Relaxed point defects in Zn3MoN4 (Pmn21)

Each is one defect in a periodic cell, named by the atoms that it adds and removes. Nearby atoms may have rearranged, and its site needn't be the most stable one. Unless it was free, the lattice is the bulk crystal's, which may come from another functional.

Mo in place of one N atom (Mo9N31Zn24, charge +4, atomic moments summing to 0.9 μB), loosely relaxed in r2SCAN+rVV10:
64
Lattice="6.4798 5.6043 -5.2821 6.4798 -5.6043 -5.2821 -6.4798 5.6043 -5.2821" pbc="T T T"
N 6.504 4.664 -13.969
Zn 8.02 3.501 -13.321
Zn 4.826 3.789 -13.234
N 9.735 0.957 -11.41
N 3.284 6.583 -11.366
N 6.574 0.818 -11.22
N 1.573 3.843 -11.177
N 4.992 3.881 -11.226
N 8.127 3.872 -11.221
N 1.499 9.335 -11.16
N 3.249 0.961 -11.043
Zn 1.422 1.96 -10.818
Zn 5.147 2.012 -10.729
Zn 8.172 1.875 -10.573
Mo 0.009 4.669 -10.552
Zn 3.273 4.707 -10.555
Mo 6.521 4.689 -10.556
Zn 1.586 7.387 -10.63
Mo 3.371 1.06 -9.006
N 6.457 -0.935 -8.689
N 0.024 4.616 -8.707
N 6.5 4.671 -8.723
N 9.729 -0.761 -8.561
N -1.775 1.917 -8.602
N 4.891 1.924 -8.618
N 8.164 1.856 -8.558
N 1.704 7.32 -8.625
N 3.271 4.757 -8.541
N -1.742 7.421 -8.459
N 3.228 -0.729 -8.304
N 1.777 1.801 -8.268
Zn -0.185 1.011 -8.092
Zn 0.015 6.477 -7.953
Mo 3.273 6.521 -7.968
Zn 4.871 -1.891 -7.895
Zn 8.122 -1.761 -7.914
Zn 6.489 0.939 -7.903
Mo 9.698 0.987 -7.934
Zn 8.075 3.732 -7.909
Zn -1.563 3.754 -7.876
Zn 1.655 3.774 -7.858
Zn 4.877 3.778 -7.874
Mo -3.22 6.571 -7.755
Mo 1.995 0.2 -6.949
N 6.433 -4.84 -5.904
N 4.976 -1.839 -5.879
N 6.375 0.82 -5.897
N 0.205 0.868 -5.95
N 4.93 3.711 -5.864
N -1.483 3.771 -5.881
N 1.566 3.81 -5.841
Zn -3.239 4.425 -5.413
Zn 4.831 -3.74 -5.326
Zn 4.781 1.814 -5.254
Zn -1.54 1.861 -5.308
Mo 6.454 4.619 -5.274
Mo 0.036 4.684 -5.251
Zn 3.27 4.718 -5.288
Zn 3.41 -0.982 -5.061
Zn 1.796 2.021 -5.08
N -1.683 1.832 -3.304
N 3.244 -0.76 -3.091
N 1.751 1.849 -3.081
Zn -0.02 0.942 -2.663

Mo in place of one N atom (Mo9N31Zn24, charge +6, atomic moments summing to 0.9 μB), loosely relaxed in r2SCAN+rVV10:
64
Lattice="6.4798 5.6043 -5.2821 6.4798 -5.6043 -5.2821 -6.4798 5.6043 -5.2821" pbc="T T T"
N 6.465 4.63 -14.008
Zn 8.016 3.553 -13.394
Zn 4.801 3.792 -13.239
N 9.727 0.978 -11.419
N 3.289 6.575 -11.379
N 6.573 0.823 -11.23
N 1.579 3.854 -11.187
N 4.976 3.88 -11.226
N 8.144 3.993 -11.228
N 1.488 9.322 -11.171
N 3.248 0.95 -11.034
Zn 1.412 1.967 -10.982
Zn 5.152 2.009 -10.744
Zn 8.165 1.859 -10.581
Mo 0.017 4.668 -10.554
Zn 1.6 7.379 -10.633
Zn 3.251 4.718 -10.545
Mo 6.457 4.674 -10.501
Mo 3.354 1.033 -9.043
N 6.44 -0.926 -8.696
N 0.046 4.619 -8.712
N 6.46 4.651 -8.698
N 9.725 -0.752 -8.572
N -1.75 1.9 -8.603
N 4.852 1.892 -8.648
N 8.165 1.866 -8.581
N 1.707 7.353 -8.627
N 3.256 4.762 -8.542
N -1.737 7.418 -8.459
N 3.238 -0.644 -8.161
Zn -0.175 0.946 -8.155
N 1.843 1.752 -8.15
Zn 0.042 6.479 -7.955
Mo 3.263 6.534 -7.973
Zn 4.88 -1.892 -7.885
Zn 8.116 -1.714 -7.917
Zn 6.5 0.943 -7.91
Mo 9.704 0.99 -7.944
Zn -1.508 3.722 -7.887
Zn 8.057 3.712 -7.908
Zn 4.824 3.753 -7.868
Zn 1.657 3.778 -7.847
Mo -3.204 6.567 -7.761
Mo 2.007 0.231 -6.818
N 6.423 -4.843 -5.911
N 4.981 -1.847 -5.876
N 0.253 0.845 -5.944
N 6.394 0.814 -5.913
N 4.906 3.714 -5.886
N -1.457 3.752 -5.894
N 1.571 3.803 -5.831
Zn -3.231 4.403 -5.615
Zn 4.832 -3.753 -5.326
Zn -1.57 1.86 -5.306
Mo 6.442 4.614 -5.304
Mo 0.038 4.69 -5.254
Zn 3.265 4.736 -5.297
Zn 4.931 1.881 -5.191
Zn 3.444 -1.108 -4.974
Zn 1.725 2.081 -4.973
N -1.691 1.846 -3.313
N 3.245 -0.776 -3.051
N 1.74 1.843 -3.018
Zn -0.06 0.946 -2.655

Mo in place of one N atom (Mo9N31Zn24, charge -2, atomic moments summing to 0.9 μB), loosely relaxed in r2SCAN+rVV10:
64
Lattice="6.4798 5.6043 -5.2821 6.4798 -5.6043 -5.2821 -6.4798 5.6043 -5.2821" pbc="T T T"
N 6.479 4.619 -14.024
Zn 4.85 3.699 -13.286
Zn 8.156 3.732 -13.246
Mo 3.255 6.578 -13.205
N 3.288 0.975 -11.4
N 9.766 1.004 -11.366
N 4.948 3.774 -11.308
N 3.27 6.614 -11.348
N 6.47 0.928 -11.201
N 1.673 3.86 -11.177
N 1.513 9.317 -11.223
N 8.122 3.799 -11.138
Zn 1.604 1.881 -10.744
Zn 8.133 1.905 -10.571
Mo 0.118 4.668 -10.558
Zn 3.356 4.721 -10.559
Zn 1.571 7.435 -10.567
Zn 4.84 1.921 -10.517
Mo 6.44 4.643 -10.541
N 3.261 -0.956 -8.77
N 1.577 1.925 -8.778
N 6.49 -0.905 -8.711
N 6.452 4.623 -8.678
N 0.052 4.687 -8.701
N 9.745 -0.767 -8.57
N -1.688 1.834 -8.556
N -1.746 7.399 -8.598
N 4.748 1.829 -8.513
N 8.188 1.812 -8.545
N 3.278 4.818 -8.542
N 1.699 7.416 -8.548
Mo 3.073 0.86 -8.239
Zn 0.035 0.947 -7.965
Zn 8.091 3.73 -7.961
Zn 4.838 -1.819 -7.936
Zn 8.119 -1.736 -7.877
Zn 6.422 0.989 -7.906
Zn -1.507 3.715 -7.891
Zn 1.672 3.709 -7.947
Zn 4.843 3.687 -7.887
Zn -0.031 6.578 -7.948
Mo 3.255 6.569 -7.938
Mo 2.079 0.265 -6.169
N 6.497 -4.889 -5.953
N 1.556 4.036 -5.953
N 5.194 -1.979 -5.938
N 6.42 0.799 -5.897
N 0.081 0.919 -5.861
N 4.915 3.669 -5.873
N -1.467 3.816 -5.924
Zn 4.389 1.596 -5.545
Zn -3.241 4.638 -5.451
Zn 4.958 -3.83 -5.275
Zn -1.541 1.916 -5.289
Mo 6.459 4.571 -5.316
Zn 3.328 4.743 -5.312
Mo -0.003 4.783 -5.282
Zn 3.718 -1.081 -5.04
Zn 1.806 2.357 -5.009
N -1.709 1.849 -3.281
N 3.29 -0.893 -3.108
N 1.65 1.93 -3.082
Zn -0.022 0.922 -2.691
Mo 3.234 0.942 -2.679

Mo in place of one Zn atom (Mo9N32Zn23, charge +4), loosely relaxed in r2SCAN+rVV10:
64
Lattice="6.4798 5.6043 -5.2821 6.4798 -5.6043 -5.2821 -6.4798 5.6043 -5.2821" pbc="T T T"
N 6.475 4.649 -13.989
Zn 4.848 3.746 -13.218
Zn 8.085 3.721 -13.229
N 9.709 0.95 -11.363
N 3.258 0.952 -11.401
N 3.256 6.549 -11.367
N 6.487 0.803 -11.194
N 1.531 3.751 -11.204
N 4.971 3.78 -11.189
N 7.998 3.784 -11.18
N 1.54 9.366 -11.17
Zn 1.603 1.862 -10.605
Zn 4.873 1.87 -10.59
Mo 6.481 4.629 -10.576
Zn 3.233 4.667 -10.586
Zn 1.614 7.443 -10.571
Mo 0.012 10.248 -10.571
Zn 8.108 1.849 -10.549
N 6.437 -0.941 -8.753
N 6.495 4.61 -8.754
N -0.002 4.637 -8.72
N 9.705 -0.824 -8.564
N -1.713 1.838 -8.556
N 4.756 1.814 -8.555
N 3.261 4.799 -8.564
N 3.235 -0.789 -8.536
N 1.732 1.814 -8.547
N 8.192 1.833 -8.543
N -1.704 7.406 -8.531
N 1.707 7.428 -8.549
Zn -0.023 0.941 -8.064
Zn 1.656 3.765 -8.059
Mo 3.25 0.941 -7.969
Zn 4.845 -1.877 -7.916
Zn 8.091 -1.785 -7.908
Mo 9.723 0.946 -7.937
Zn 6.495 0.952 -7.935
Zn -1.614 3.731 -7.935
Zn 4.843 3.74 -7.927
Zn 8.11 3.717 -7.891
Mo -3.212 6.54 -7.941
Zn 0.028 6.524 -7.943
Mo 3.235 6.55 -7.936
N 3.161 1.009 -5.972
N 6.503 -4.807 -5.919
N 4.932 -1.826 -5.911
N 6.474 0.787 -5.926
N 0.092 0.945 -5.888
N 1.564 3.658 -5.922
N -1.538 3.811 -5.908
N 4.963 3.752 -5.915
Zn 4.869 -3.746 -5.305
Mo 6.474 -0.96 -5.297
Zn -1.707 1.92 -5.259
Mo 1.628 1.875 -5.335
Zn 4.963 1.877 -5.256
Zn -3.267 4.667 -5.299
Mo -0.04 4.687 -5.291
Zn 3.333 4.72 -5.283
Zn 3.252 -1.038 -5.24
N 1.644 1.852 -3.453
N -1.7 1.83 -3.27
N 3.241 -0.794 -3.243
Zn -0.069 0.904 -2.624

Mo in place of one Zn atom (Mo9N32Zn23, charge +3, atomic moments summing to 0.9 μB), loosely relaxed in r2SCAN+rVV10:
64
Lattice="6.4798 5.6043 -5.2821 6.4798 -5.6043 -5.2821 -6.4798 5.6043 -5.2821" pbc="T T T"
N 6.477 4.645 -13.989
Zn 4.85 3.747 -13.211
Zn 8.095 3.729 -13.225
N 3.25 0.955 -11.401
N 9.72 0.956 -11.363
N 3.254 6.551 -11.36
N 6.485 0.806 -11.202
N 1.533 3.758 -11.199
N 4.964 3.78 -11.186
N 8.007 3.768 -11.182
N 1.54 9.368 -11.177
Zn 8.109 1.847 -10.552
Zn 1.605 1.863 -10.598
Zn 4.869 1.868 -10.596
Mo 6.488 4.617 -10.563
Zn 3.235 4.667 -10.577
Zn 1.615 7.45 -10.57
Mo 0.013 10.249 -10.568
N 6.44 -0.938 -8.758
N 0.001 4.641 -8.719
N 6.49 4.611 -8.735
N 3.237 -0.797 -8.561
N -1.71 1.833 -8.555
N 4.762 1.821 -8.565
N 3.252 4.798 -8.555
N 9.708 -0.818 -8.549
N 1.721 1.821 -8.548
N 8.191 1.83 -8.542
N -1.713 7.418 -8.543
N 1.705 7.431 -8.549
Zn -0.021 0.934 -8.023
Mo 3.247 0.942 -7.987
Zn 1.65 3.759 -8.018
Zn 0.015 6.535 -7.951
Zn 4.845 -1.875 -7.927
Zn 8.086 -1.796 -7.91
Mo 9.723 0.947 -7.931
Zn 6.49 0.953 -7.94
Zn -1.621 3.733 -7.948
Zn 4.84 3.739 -7.922
Zn 8.113 3.723 -7.9
Mo 3.234 6.553 -7.934
N 3.184 0.982 -6.033
N 6.499 -4.807 -5.911
N 4.942 -1.828 -5.917
N 6.475 0.792 -5.926
N 0.077 0.882 -5.894
N 1.594 3.707 -5.888
N -1.529 3.801 -5.921
N 4.963 3.755 -5.909
Zn 4.873 -3.744 -5.299
Zn 3.256 -1.012 -5.261
Mo 6.479 -0.955 -5.296
Zn -1.675 1.902 -5.277
Mo 1.628 1.873 -5.322
Zn 4.935 1.868 -5.27
Zn -3.257 4.666 -5.314
Mo -0.03 4.684 -5.302
Zn 3.319 4.717 -5.277
N 1.624 1.849 -3.38
N 3.239 -0.795 -3.258
N -1.709 1.83 -3.279
Mo 3.252 0.941 -2.666
Zn -0.064 0.917 -2.625
